Relaxed surfaces of SrGa12O19 (P63/mmc)

Miller indices refer to the conventional cell with roughly a = 5.8 Å, c = 22.8 Å. A slab's termination, or an adsorbate's site, needn't be the most stable one. Unless it was free, the lattice is the bulk crystal's, which may come from another functional.

A (10-10) slab with H added as an adsorbate (48 Ga, 1 H, 76 O and 4 Sr atoms, net moment 0.3 μB), relaxed in r2SCAN with the first 90 atoms held:
129
Lattice="5.7988 0 0 0 22.7779 0 0 0 27.1179" pbc="T T F"
Sr 3.267 5.694 6.519
O 0.084 5.694 6.737
O 2.077 3.603 7.15
O 2.077 7.786 7.15
O 5.099 2.579 7.326
O 5.099 8.81 7.326
Ga 0.407 4.251 7.97
Ga 0.407 7.138 7.97
Ga 3.31 2.678 8.069
Ga 3.31 8.711 8.069
Ga 5.76 0.876 8.175
Ga 5.76 10.513 8.175
O 5.776 12.534 8.18
O 5.776 21.632 8.18
O 2.892 12.762 8.299
O 2.892 21.405 8.299
O 4.282 5.694 8.689
O 1.565 1.205 8.994
O 1.565 10.184 8.994
Ga 1.375 13.668 9.008
Ga 4.405 13.682 9.012
Ga 1.375 20.499 9.008
Ga 4.405 20.484 9.012
O 4.178 1.165 9.107
O 1.227 5.694 9.075
O 4.178 10.224 9.107
Ga 2.899 0 9.798
O 0 3.422 9.843
O 2.899 3.42 9.798
Ga 2.899 5.694 9.798
O 0 7.967 9.843
O 2.899 7.969 9.798
Ga 2.899 11.389 9.798
O 0 14.811 9.753
O 2.899 14.809 9.798
Ga 2.899 17.083 9.798
O 0 19.356 9.753
O 2.899 19.358 9.798
Ga 1.437 2.495 10.642
Ga 4.362 2.495 10.642
Ga 1.437 8.894 10.642
Ga 4.362 8.894 10.642
O 1.548 12.586 10.578
O 4.251 12.586 10.578
O 1.548 21.58 10.578
O 4.251 21.58 10.578
O 1.314 17.083 10.713
O 4.485 17.083 10.713
O 2.899 1.198 11.359
O 2.899 10.191 11.359
O 0 1.259 11.472
Sr 0 5.694 11.472
O 0 10.13 11.472
Ga 0 12.01 11.472
Ga 2.899 13.884 11.487
Ga 0 15.716 11.472
Ga 0 18.451 11.472
Ga 2.899 20.283 11.487
Ga 0 22.157 11.472
O 2.899 5.694 11.629
O 1.411 3.422 12.286
O 4.388 3.422 12.286
O 1.411 7.967 12.286
O 4.388 7.967 12.286
O 1.489 14.811 12.331
O 4.31 14.811 12.331
O 1.489 19.356 12.331
O 4.31 19.356 12.331
O 0 17.083 12.989
Ga 2.899 0.621 13.146
Ga 0 2.495 13.131
Ga 2.899 4.327 13.146
Ga 2.899 7.062 13.146
Ga 0 8.894 13.131
Ga 2.899 10.768 13.146
O 2.899 12.648 13.146
Sr 2.899 17.083 13.146
O 2.899 21.519 13.146
O 0 12.586 13.259
O 0 21.58 13.259
O 1.586 5.694 13.904
O 4.213 5.694 13.904
O 1.352 1.198 14.04
O 4.447 1.198 14.04
O 1.352 10.191 14.04
O 4.447 10.191 14.04
Ga 1.462 13.884 13.976
Ga 4.336 13.884 13.976
Ga 1.462 20.283 13.976
Ga 4.336 20.283 13.976
Ga 0 5.935 14.649
Ga 5.793 16.951 14.777
O 5.783 19.302 14.779
O 2.9 3.395 14.852
O 0.001 3.566 14.943
Ga 5.73 11.395 14.862
O 0.066 14.822 14.866
O 2.945 14.783 14.88
O 2.9 19.415 14.904
O 5.793 7.885 14.952
Ga 0.001 22.768 14.962
O 2.891 8.027 15.143
O 1.293 12.526 15.494
Ga 1.457 2.454 15.587
Ga 4.344 2.455 15.588
Ga 1.501 9.144 15.681
Ga 4.28 9.121 15.696
O 4.477 12.617 15.664
O 1.332 21.493 15.687
O 4.468 21.494 15.733
O 4.297 16.948 15.833
O 1.454 17.093 15.8
O 0.001 1.384 16.307
O 5.783 10.049 16.346
O 2.885 10.29 16.529
Ga 2.871 12.169 16.482
Ga 5.779 20.099 16.484
Ga 2.882 20.611 16.49
Ga 0.447 13.909 16.577
Ga 2.908 17.988 16.633
O 2.901 1.97 16.82
Ga 3.383 15.268 16.806
O 4.21 19.427 17.329
H 2.903 1.174 17.358
O 2.244 13.755 17.387
O 1.534 19.494 17.372
O 5.074 14.813 17.582
O 2.797 16.65 17.961
Sr 0.224 17.064 17.98

A (10-10) slab (48 Ga, 76 O and 4 Sr atoms), relaxed in r2SCAN with the first 90 atoms held:
128
Lattice="5.7988 0 0 0 22.7779 0 0 0 27.1179" pbc="T T F"
Sr 3.267 5.694 6.519
O 0.084 5.694 6.737
O 2.077 3.603 7.15
O 2.077 7.786 7.15
O 5.099 2.579 7.326
O 5.099 8.81 7.326
Ga 0.407 4.251 7.97
Ga 0.407 7.138 7.97
Ga 3.31 2.678 8.069
Ga 3.31 8.711 8.069
Ga 5.76 0.876 8.175
Ga 5.76 10.513 8.175
O 5.776 12.534 8.18
O 5.776 21.632 8.18
O 2.892 12.762 8.299
O 2.892 21.405 8.299
O 4.282 5.694 8.689
O 1.565 1.205 8.994
O 1.565 10.184 8.994
Ga 1.375 13.668 9.008
Ga 4.405 13.682 9.012
Ga 1.375 20.499 9.008
Ga 4.405 20.484 9.012
O 4.178 1.165 9.107
O 1.227 5.694 9.075
O 4.178 10.224 9.107
Ga 2.899 0 9.798
O 0 3.422 9.843
O 2.899 3.42 9.798
Ga 2.899 5.694 9.798
O 0 7.967 9.843
O 2.899 7.969 9.798
Ga 2.899 11.389 9.798
O 0 14.811 9.753
O 2.899 14.809 9.798
Ga 2.899 17.083 9.798
O 0 19.356 9.753
O 2.899 19.358 9.798
Ga 1.437 2.495 10.642
Ga 4.362 2.495 10.642
Ga 1.437 8.894 10.642
Ga 4.362 8.894 10.642
O 1.548 12.586 10.578
O 4.251 12.586 10.578
O 1.548 21.58 10.578
O 4.251 21.58 10.578
O 1.314 17.083 10.713
O 4.485 17.083 10.713
O 2.899 1.198 11.359
O 2.899 10.191 11.359
O 0 1.259 11.472
Sr 0 5.694 11.472
O 0 10.13 11.472
Ga 0 12.01 11.472
Ga 2.899 13.884 11.487
Ga 0 15.716 11.472
Ga 0 18.451 11.472
Ga 2.899 20.283 11.487
Ga 0 22.157 11.472
O 2.899 5.694 11.629
O 1.411 3.422 12.286
O 4.388 3.422 12.286
O 1.411 7.967 12.286
O 4.388 7.967 12.286
O 1.489 14.811 12.331
O 4.31 14.811 12.331
O 1.489 19.356 12.331
O 4.31 19.356 12.331
O 0 17.083 12.989
Ga 2.899 0.621 13.146
Ga 0 2.495 13.131
Ga 2.899 4.327 13.146
Ga 2.899 7.062 13.146
Ga 0 8.894 13.131
Ga 2.899 10.768 13.146
O 2.899 12.648 13.146
Sr 2.899 17.083 13.146
O 2.899 21.519 13.146
O 0 12.586 13.259
O 0 21.58 13.259
O 1.586 5.694 13.904
O 4.213 5.694 13.904
O 1.352 1.198 14.04
O 4.447 1.198 14.04
O 1.352 10.191 14.04
O 4.447 10.191 14.04
Ga 1.462 13.884 13.976
Ga 4.336 13.884 13.976
Ga 1.462 20.283 13.976
Ga 4.336 20.283 13.976
Ga 0 5.468 14.633
O 2.9 3.379 14.778
O 0.063 14.815 14.846
O 2.942 14.806 14.846
Ga 5.784 17.115 14.793
O 5.782 19.252 14.764
O 5.794 7.948 14.928
Ga 5.724 11.377 14.889
O 2.898 19.398 14.875
Ga 0 0.033 14.962
O 0 3.582 15.017
O 2.891 8.021 15.085
O 1.29 12.527 15.483
Ga 1.471 9.098 15.649
O 4.457 12.621 15.645
Ga 1.545 2.387 15.714
Ga 4.254 2.388 15.715
Ga 4.311 9.071 15.661
O 1.318 21.451 15.651
O 4.476 21.454 15.672
O 4.274 16.972 15.796
O 1.457 17.081 15.794
O 0 1.373 16.285
O 5.778 10.073 16.358
O 2.879 10.261 16.501
Ga 2.862 12.129 16.465
Ga 0.457 13.925 16.548
Ga 5.785 20.108 16.474
Ga 2.888 20.647 16.477
Ga 2.899 18.01 16.631
O 2.899 1.849 16.814
Ga 3.385 15.267 16.783
O 4.212 19.447 17.31
O 1.549 19.486 17.344
O 2.251 13.76 17.355
O 5.081 14.828 17.556
O 2.809 16.653 17.942
Sr 0.239 17.044 17.998

A (10-10) slab (48 Ga, 76 O and 4 Sr atoms), relaxed in HSE06+D4 with the first 90 atoms held:
128
Lattice="5.7988 0 0 0 22.7779 0 0 0 27.1179" pbc="T T F"
Sr 3.267 5.694 6.519
O 0.084 5.694 6.737
O 2.077 3.603 7.15
O 2.077 7.786 7.15
O 5.099 2.579 7.326
O 5.099 8.81 7.326
Ga 0.407 4.251 7.97
Ga 0.407 7.138 7.97
Ga 3.31 2.678 8.069
Ga 3.31 8.711 8.069
Ga 5.76 0.876 8.175
Ga 5.76 10.513 8.175
O 5.776 12.534 8.18
O 5.776 21.632 8.18
O 2.892 12.762 8.299
O 2.892 21.405 8.299
O 4.282 5.694 8.689
O 1.565 1.205 8.994
O 1.565 10.184 8.994
Ga 1.375 13.668 9.008
Ga 4.405 13.682 9.012
Ga 1.375 20.499 9.008
Ga 4.405 20.484 9.012
O 4.178 1.165 9.107
O 1.227 5.694 9.075
O 4.178 10.224 9.107
Ga 2.899 0 9.798
O 0 3.422 9.843
O 2.899 3.42 9.798
Ga 2.899 5.694 9.798
O 0 7.967 9.843
O 2.899 7.969 9.798
Ga 2.899 11.389 9.798
O 0 14.811 9.753
O 2.899 14.809 9.798
Ga 2.899 17.083 9.798
O 0 19.356 9.753
O 2.899 19.358 9.798
Ga 1.437 2.495 10.642
Ga 4.362 2.495 10.642
Ga 1.437 8.894 10.642
Ga 4.362 8.894 10.642
O 1.548 12.586 10.578
O 4.251 12.586 10.578
O 1.548 21.58 10.578
O 4.251 21.58 10.578
O 1.314 17.083 10.713
O 4.485 17.083 10.713
O 2.899 1.198 11.359
O 2.899 10.191 11.359
O 0 1.259 11.472
Sr 0 5.694 11.472
O 0 10.13 11.472
Ga 0 12.01 11.472
Ga 2.899 13.884 11.487
Ga 0 15.716 11.472
Ga 0 18.451 11.472
Ga 2.899 20.283 11.487
Ga 0 22.157 11.472
O 2.899 5.694 11.629
O 1.411 3.422 12.286
O 4.388 3.422 12.286
O 1.411 7.967 12.286
O 4.388 7.967 12.286
O 1.489 14.811 12.331
O 4.31 14.811 12.331
O 1.489 19.356 12.331
O 4.31 19.356 12.331
O 0 17.083 12.989
Ga 2.899 0.621 13.146
Ga 0 2.495 13.131
Ga 2.899 4.327 13.146
Ga 2.899 7.062 13.146
Ga 0 8.894 13.131
Ga 2.899 10.768 13.146
O 2.899 12.648 13.146
Sr 2.899 17.083 13.146
O 2.899 21.519 13.146
O 0 12.586 13.259
O 0 21.58 13.259
O 1.586 5.694 13.904
O 4.213 5.694 13.904
O 1.352 1.198 14.04
O 4.447 1.198 14.04
O 1.352 10.191 14.04
O 4.447 10.191 14.04
Ga 1.462 13.884 13.976
Ga 4.336 13.884 13.976
Ga 1.462 20.283 13.976
Ga 4.336 20.283 13.976
Ga 0 5.435 14.603
O 2.9 3.368 14.763
O 0.064 14.802 14.837
O 2.944 14.8 14.839
Ga 5.783 17.146 14.776
O 5.781 19.259 14.751
Ga 0 0.026 14.942
O 5.793 7.967 14.911
Ga 5.724 11.376 14.872
O 2.898 19.399 14.859
O 0 3.566 14.994
O 2.891 8.032 15.066
O 1.288 12.523 15.464
Ga 1.47 9.104 15.629
Ga 4.311 9.077 15.64
O 4.459 12.621 15.629
O 1.317 21.446 15.629
Ga 1.547 2.37 15.692
Ga 4.252 2.37 15.693
O 1.467 17.099 15.748
O 4.475 21.448 15.656
O 4.277 16.974 15.764
O 0 1.366 16.26
O 5.777 10.077 16.338
Ga 2.86 12.13 16.434
O 2.879 10.268 16.476
Ga 0.447 13.911 16.521
Ga 5.781 20.107 16.456
Ga 2.884 20.643 16.451
Ga 2.911 18.009 16.591
O 2.899 1.84 16.786
Ga 3.385 15.259 16.753
O 2.246 13.754 17.318
O 4.202 19.445 17.271
O 1.545 19.492 17.311
O 5.08 14.83 17.521
O 2.789 16.645 17.89
Sr 0.291 17.011 17.953

A (10-10) slab with H added as an adsorbate (48 Ga, 1 H, 76 O and 4 Sr atoms), relaxed in HSE06+D4 with the first 90 atoms held:
129
Lattice="5.7988 0 0 0 22.7779 0 0 0 27.1179" pbc="T T F"
Sr 3.267 5.694 6.519
O 0.084 5.694 6.737
O 2.077 3.603 7.15
O 2.077 7.786 7.15
O 5.099 2.579 7.326
O 5.099 8.81 7.326
Ga 0.407 4.251 7.97
Ga 0.407 7.138 7.97
Ga 3.31 2.678 8.069
Ga 3.31 8.711 8.069
Ga 5.76 0.876 8.175
Ga 5.76 10.513 8.175
O 5.776 12.534 8.18
O 5.776 21.632 8.18
O 2.892 12.762 8.299
O 2.892 21.405 8.299
O 4.282 5.694 8.689
O 1.565 1.205 8.994
O 1.565 10.184 8.994
Ga 1.375 13.668 9.008
Ga 4.405 13.682 9.012
Ga 1.375 20.499 9.008
Ga 4.405 20.484 9.012
O 4.178 1.165 9.107
O 1.227 5.694 9.075
O 4.178 10.224 9.107
Ga 2.899 0 9.798
O 0 3.422 9.843
O 2.899 3.42 9.798
Ga 2.899 5.694 9.798
O 0 7.967 9.843
O 2.899 7.969 9.798
Ga 2.899 11.389 9.798
O 0 14.811 9.753
O 2.899 14.809 9.798
Ga 2.899 17.083 9.798
O 0 19.356 9.753
O 2.899 19.358 9.798
Ga 1.437 2.495 10.642
Ga 4.362 2.495 10.642
Ga 1.437 8.894 10.642
Ga 4.362 8.894 10.642
O 1.548 12.586 10.578
O 4.251 12.586 10.578
O 1.548 21.58 10.578
O 4.251 21.58 10.578
O 1.314 17.083 10.713
O 4.485 17.083 10.713
O 2.899 1.198 11.359
O 2.899 10.191 11.359
O 0 1.259 11.472
Sr 0 5.694 11.472
O 0 10.13 11.472
Ga 0 12.01 11.472
Ga 2.899 13.884 11.487
Ga 0 15.716 11.472
Ga 0 18.451 11.472
Ga 2.899 20.283 11.487
Ga 0 22.157 11.472
O 2.899 5.694 11.629
O 1.411 3.422 12.286
O 4.388 3.422 12.286
O 1.411 7.967 12.286
O 4.388 7.967 12.286
O 1.489 14.811 12.331
O 4.31 14.811 12.331
O 1.489 19.356 12.331
O 4.31 19.356 12.331
O 0 17.083 12.989
Ga 2.899 0.621 13.146
Ga 0 2.495 13.131
Ga 2.899 4.327 13.146
Ga 2.899 7.062 13.146
Ga 0 8.894 13.131
Ga 2.899 10.768 13.146
O 2.899 12.648 13.146
Sr 2.899 17.083 13.146
O 2.899 21.519 13.146
O 0 12.586 13.259
O 0 21.58 13.259
O 1.586 5.694 13.904
O 4.213 5.694 13.904
O 1.352 1.198 14.04
O 4.447 1.198 14.04
O 1.352 10.191 14.04
O 4.447 10.191 14.04
Ga 1.462 13.884 13.976
Ga 4.336 13.884 13.976
Ga 1.462 20.283 13.976
Ga 4.336 20.283 13.976
Ga 0 5.968 14.627
O 2.9 3.381 14.835
Ga 5.728 11.397 14.843
Ga 5.795 16.95 14.763
O 5.783 19.304 14.765
O 0 3.54 14.924
O 5.792 7.898 14.937
O 0.068 14.819 14.856
O 2.945 14.779 14.87
O 2.9 19.412 14.887
Ga 0.001 22.763 14.942
O 2.891 8.042 15.129
O 1.287 12.527 15.476
Ga 1.454 2.446 15.567
Ga 4.346 2.446 15.568
O 4.474 12.621 15.638
Ga 4.278 9.132 15.681
Ga 1.502 9.155 15.666
O 1.333 21.486 15.665
O 4.467 21.486 15.709
O 4.301 16.948 15.806
O 1.466 17.1 15.754
O 0.001 1.371 16.286
O 5.781 10.053 16.325
Ga 2.868 12.177 16.448
O 2.884 10.305 16.507
Ga 5.775 20.091 16.462
Ga 2.879 20.61 16.46
Ga 0.447 13.907 16.552
Ga 2.916 17.993 16.592
O 2.901 1.967 16.797
Ga 3.385 15.272 16.773
O 2.238 13.759 17.348
O 4.199 19.431 17.292
O 1.532 19.494 17.336
H 2.902 1.188 17.354
O 5.072 14.816 17.546
O 2.777 16.647 17.912
Sr 0.277 17.04 17.939

A (10-10) slab with OH added as an adsorbate (48 Ga, 1 H, 77 O and 4 Sr atoms, net moment 1 μB), relaxed in r2SCAN with the first 90 atoms held:
130
Lattice="5.7988 0 0 0 22.7779 0 0 0 27.1179" pbc="T T F"
Sr 3.267 5.694 6.519
O 0.084 5.694 6.737
O 2.077 3.603 7.15
O 2.077 7.786 7.15
O 5.099 2.579 7.326
O 5.099 8.81 7.326
Ga 0.407 4.251 7.97
Ga 0.407 7.138 7.97
Ga 3.31 2.678 8.069
Ga 3.31 8.711 8.069
Ga 5.76 0.876 8.175
Ga 5.76 10.513 8.175
O 5.776 12.534 8.18
O 5.776 21.632 8.18
O 2.892 12.762 8.299
O 2.892 21.405 8.299
O 4.282 5.694 8.689
O 1.565 1.205 8.994
O 1.565 10.184 8.994
Ga 1.375 13.668 9.008
Ga 4.405 13.682 9.012
Ga 1.375 20.499 9.008
Ga 4.405 20.484 9.012
O 4.178 1.165 9.107
O 1.227 5.694 9.075
O 4.178 10.224 9.107
Ga 2.899 0 9.798
O 0 3.422 9.843
O 2.899 3.42 9.798
Ga 2.899 5.694 9.798
O 0 7.967 9.843
O 2.899 7.969 9.798
Ga 2.899 11.389 9.798
O 0 14.811 9.753
O 2.899 14.809 9.798
Ga 2.899 17.083 9.798
O 0 19.356 9.753
O 2.899 19.358 9.798
Ga 1.437 2.495 10.642
Ga 4.362 2.495 10.642
Ga 1.437 8.894 10.642
Ga 4.362 8.894 10.642
O 1.548 12.586 10.578
O 4.251 12.586 10.578
O 1.548 21.58 10.578
O 4.251 21.58 10.578
O 1.314 17.083 10.713
O 4.485 17.083 10.713
O 2.899 1.198 11.359
O 2.899 10.191 11.359
O 0 1.259 11.472
Sr 0 5.694 11.472
O 0 10.13 11.472
Ga 0 12.01 11.472
Ga 2.899 13.884 11.487
Ga 0 15.716 11.472
Ga 0 18.451 11.472
Ga 2.899 20.283 11.487
Ga 0 22.157 11.472
O 2.899 5.694 11.629
O 1.411 3.422 12.286
O 4.388 3.422 12.286
O 1.411 7.967 12.286
O 4.388 7.967 12.286
O 1.489 14.811 12.331
O 4.31 14.811 12.331
O 1.489 19.356 12.331
O 4.31 19.356 12.331
O 0 17.083 12.989
Ga 2.899 0.621 13.146
Ga 0 2.495 13.131
Ga 2.899 4.327 13.146
Ga 2.899 7.062 13.146
Ga 0 8.894 13.131
Ga 2.899 10.768 13.146
O 2.899 12.648 13.146
Sr 2.899 17.083 13.146
O 2.899 21.519 13.146
O 0 12.586 13.259
O 0 21.58 13.259
O 1.586 5.694 13.904
O 4.213 5.694 13.904
O 1.352 1.198 14.04
O 4.447 1.198 14.04
O 1.352 10.191 14.04
O 4.447 10.191 14.04
Ga 1.462 13.884 13.976
Ga 4.336 13.884 13.976
Ga 1.462 20.283 13.976
Ga 4.336 20.283 13.976
Ga 0 5.713 14.664
O 2.903 19.311 14.726
O 2.934 14.813 14.79
Ga 5.77 17.197 14.806
O 5.784 19.304 14.788
O 0.002 3.595 14.948
Ga 5.705 11.408 14.898
O 0.068 14.811 14.85
O 2.902 3.433 14.962
O 5.79 7.85 14.952
Ga 0.009 22.752 14.96
O 2.885 8.018 15.097
O 1.252 12.544 15.516
Ga 1.503 2.358 15.614
Ga 4.306 2.36 15.615
O 4.395 12.601 15.592
O 1.356 21.557 15.605
Ga 1.483 9.12 15.659
Ga 4.281 9.092 15.672
O 4.241 16.991 15.748
O 1.565 17.126 15.679
O 4.479 21.537 15.692
O 0.006 1.405 16.299
O 5.768 10.035 16.338
O 2.909 1.323 16.44
O 2.866 10.272 16.505
Ga 2.833 12.172 16.464
Ga 2.836 18.457 16.487
Ga 0.518 14.071 16.589
Ga 3.421 15.381 16.588
Ga 5.72 20.084 16.575
Ga 2.877 22.227 16.601
O 2.284 13.827 17.318
O 4.348 19.155 17.386
O 1.368 19.303 17.398
O 5.035 14.924 17.518
O 2.473 16.651 17.652
Sr 0.03 17.31 18.017
H 2.514 20.817 18.323
O 2.773 21.751 18.306

A (10-10) slab with OH added as an adsorbate (48 Ga, 1 H, 77 O and 4 Sr atoms, net moment 1 μB), relaxed in r2SCAN with the first 90 atoms held:
130
Lattice="5.7988 0 0 0 22.7779 0 0 0 27.1179" pbc="T T F"
Sr 3.267 5.694 6.519
O 0.084 5.694 6.737
O 2.077 3.603 7.15
O 2.077 7.786 7.15
O 5.099 2.579 7.326
O 5.099 8.81 7.326
Ga 0.407 4.251 7.97
Ga 0.407 7.138 7.97
Ga 3.31 2.678 8.069
Ga 3.31 8.711 8.069
Ga 5.76 0.876 8.175
Ga 5.76 10.513 8.175
O 5.776 12.534 8.18
O 5.776 21.632 8.18
O 2.892 12.762 8.299
O 2.892 21.405 8.299
O 4.282 5.694 8.689
O 1.565 1.205 8.994
O 1.565 10.184 8.994
Ga 1.375 13.668 9.008
Ga 4.405 13.682 9.012
Ga 1.375 20.499 9.008
Ga 4.405 20.484 9.012
O 4.178 1.165 9.107
O 1.227 5.694 9.075
O 4.178 10.224 9.107
Ga 2.899 0 9.798
O 0 3.422 9.843
O 2.899 3.42 9.798
Ga 2.899 5.694 9.798
O 0 7.967 9.843
O 2.899 7.969 9.798
Ga 2.899 11.389 9.798
O 0 14.811 9.753
O 2.899 14.809 9.798
Ga 2.899 17.083 9.798
O 0 19.356 9.753
O 2.899 19.358 9.798
Ga 1.437 2.495 10.642
Ga 4.362 2.495 10.642
Ga 1.437 8.894 10.642
Ga 4.362 8.894 10.642
O 1.548 12.586 10.578
O 4.251 12.586 10.578
O 1.548 21.58 10.578
O 4.251 21.58 10.578
O 1.314 17.083 10.713
O 4.485 17.083 10.713
O 2.899 1.198 11.359
O 2.899 10.191 11.359
O 0 1.259 11.472
Sr 0 5.694 11.472
O 0 10.13 11.472
Ga 0 12.01 11.472
Ga 2.899 13.884 11.487
Ga 0 15.716 11.472
Ga 0 18.451 11.472
Ga 2.899 20.283 11.487
Ga 0 22.157 11.472
O 2.899 5.694 11.629
O 1.411 3.422 12.286
O 4.388 3.422 12.286
O 1.411 7.967 12.286
O 4.388 7.967 12.286
O 1.489 14.811 12.331
O 4.31 14.811 12.331
O 1.489 19.356 12.331
O 4.31 19.356 12.331
O 0 17.083 12.989
Ga 2.899 0.621 13.146
Ga 0 2.495 13.131
Ga 2.899 4.327 13.146
Ga 2.899 7.062 13.146
Ga 0 8.894 13.131
Ga 2.899 10.768 13.146
O 2.899 12.648 13.146
Sr 2.899 17.083 13.146
O 2.899 21.519 13.146
O 0 12.586 13.259
O 0 21.58 13.259
O 1.586 5.694 13.904
O 4.213 5.694 13.904
O 1.352 1.198 14.04
O 4.447 1.198 14.04
O 1.352 10.191 14.04
O 4.447 10.191 14.04
Ga 1.462 13.884 13.976
Ga 4.336 13.884 13.976
Ga 1.462 20.283 13.976
Ga 4.336 20.283 13.976
Ga 0 5.445 14.627
O 2.901 19.243 14.714
O 2.9 3.383 14.792
O 0.068 14.853 14.848
O 2.941 14.85 14.803
Ga 5.765 17.152 14.792
O 5.793 19.202 14.771
O 5.792 7.967 14.931
Ga 5.712 11.395 14.901
Ga 5.797 0.001 14.963
O 0 3.573 15.005
O 2.888 8.03 15.104
O 1.258 12.574 15.506
O 4.42 12.651 15.614
O 1.32 21.43 15.608
O 4.464 21.412 15.627
Ga 1.541 2.368 15.7
Ga 4.259 2.371 15.701
Ga 1.465 9.11 15.652
Ga 4.309 9.079 15.662
O 4.26 16.997 15.83
O 1.471 17.103 15.842
O 5.798 1.365 16.277
O 5.769 10.097 16.361
Ga 2.901 18.296 16.408
Ga 5.795 20.171 16.446
O 2.868 10.289 16.499
Ga 2.841 12.151 16.453
Ga 0.496 14.051 16.576
Ga 3.416 15.31 16.649
O 2.901 1.83 16.803
Ga 2.882 21.019 16.909
O 2.281 13.834 17.323
O 4.272 19.406 17.311
O 1.573 19.501 17.304
O 5.068 14.96 17.541
O 2.542 16.677 17.728
H 2.937 0.33 17.826
Sr 0.076 17.347 17.961
O 2.938 22.203 18.211

A (10-10) slab with OH added as an adsorbate (48 Ga, 1 H, 77 O and 4 Sr atoms, net moment 1 μB), relaxed in r2SCAN with the first 90 atoms held:
130
Lattice="5.7988 0 0 0 22.7779 0 0 0 27.1179" pbc="T T F"
Sr 3.267 5.694 6.519
O 0.084 5.694 6.737
O 2.077 3.603 7.15
O 2.077 7.786 7.15
O 5.099 2.579 7.326
O 5.099 8.81 7.326
Ga 0.407 4.251 7.97
Ga 0.407 7.138 7.97
Ga 3.31 2.678 8.069
Ga 3.31 8.711 8.069
Ga 5.76 0.876 8.175
Ga 5.76 10.513 8.175
O 5.776 12.534 8.18
O 5.776 21.632 8.18
O 2.892 12.762 8.299
O 2.892 21.405 8.299
O 4.282 5.694 8.689
O 1.565 1.205 8.994
O 1.565 10.184 8.994
Ga 1.375 13.668 9.008
Ga 4.405 13.682 9.012
Ga 1.375 20.499 9.008
Ga 4.405 20.484 9.012
O 4.178 1.165 9.107
O 1.227 5.694 9.075
O 4.178 10.224 9.107
Ga 2.899 0 9.798
O 0 3.422 9.843
O 2.899 3.42 9.798
Ga 2.899 5.694 9.798
O 0 7.967 9.843
O 2.899 7.969 9.798
Ga 2.899 11.389 9.798
O 0 14.811 9.753
O 2.899 14.809 9.798
Ga 2.899 17.083 9.798
O 0 19.356 9.753
O 2.899 19.358 9.798
Ga 1.437 2.495 10.642
Ga 4.362 2.495 10.642
Ga 1.437 8.894 10.642
Ga 4.362 8.894 10.642
O 1.548 12.586 10.578
O 4.251 12.586 10.578
O 1.548 21.58 10.578
O 4.251 21.58 10.578
O 1.314 17.083 10.713
O 4.485 17.083 10.713
O 2.899 1.198 11.359
O 2.899 10.191 11.359
O 0 1.259 11.472
Sr 0 5.694 11.472
O 0 10.13 11.472
Ga 0 12.01 11.472
Ga 2.899 13.884 11.487
Ga 0 15.716 11.472
Ga 0 18.451 11.472
Ga 2.899 20.283 11.487
Ga 0 22.157 11.472
O 2.899 5.694 11.629
O 1.411 3.422 12.286
O 4.388 3.422 12.286
O 1.411 7.967 12.286
O 4.388 7.967 12.286
O 1.489 14.811 12.331
O 4.31 14.811 12.331
O 1.489 19.356 12.331
O 4.31 19.356 12.331
O 0 17.083 12.989
Ga 2.899 0.621 13.146
Ga 0 2.495 13.131
Ga 2.899 4.327 13.146
Ga 2.899 7.062 13.146
Ga 0 8.894 13.131
Ga 2.899 10.768 13.146
O 2.899 12.648 13.146
Sr 2.899 17.083 13.146
O 2.899 21.519 13.146
O 0 12.586 13.259
O 0 21.58 13.259
O 1.586 5.694 13.904
O 4.213 5.694 13.904
O 1.352 1.198 14.04
O 4.447 1.198 14.04
O 1.352 10.191 14.04
O 4.447 10.191 14.04
Ga 1.462 13.884 13.976
Ga 4.336 13.884 13.976
Ga 1.462 20.283 13.976
Ga 4.336 20.283 13.976
O 0.107 3.545 14.653
O 2.916 19.287 14.739
Ga 5.798 5.446 14.795
O 0.08 14.884 14.849
O 2.924 14.857 14.792
Ga 5.771 17.161 14.811
O 0.011 19.233 14.775
Ga 5.625 0.07 14.949
O 5.795 8 14.935
Ga 5.72 11.39 14.889
O 2.891 8.041 15.176
O 1.263 12.577 15.491
O 1.154 21.529 15.508
O 2.976 3.185 15.646
O 4.449 12.687 15.634
Ga 1.466 9.129 15.669
Ga 4.317 9.098 15.678
O 4.188 17.006 15.717
O 4.424 21.392 15.707
Ga 1.855 1.783 15.915
Ga 4.747 2.968 15.942
O 1.397 17.362 15.991
O 0.038 1.483 16.372
O 5.772 10.125 16.373
O 2.873 10.346 16.503
Ga 2.842 12.202 16.46
Ga 0.418 14.005 16.549
Ga 3.073 18.468 16.509
Ga 0.115 20.114 16.49
O 5.213 4.873 16.597
Ga 3.368 15.391 16.625
Ga 2.724 21.597 16.589
H 4.411 5.341 16.858
O 2.748 0.565 16.952
O 2.223 13.895 17.306
O 1.937 19.942 17.272
O 4.696 19.12 17.432
O 5.003 14.935 17.52
O 2.616 16.802 17.734
Sr 0.119 17.144 18.08
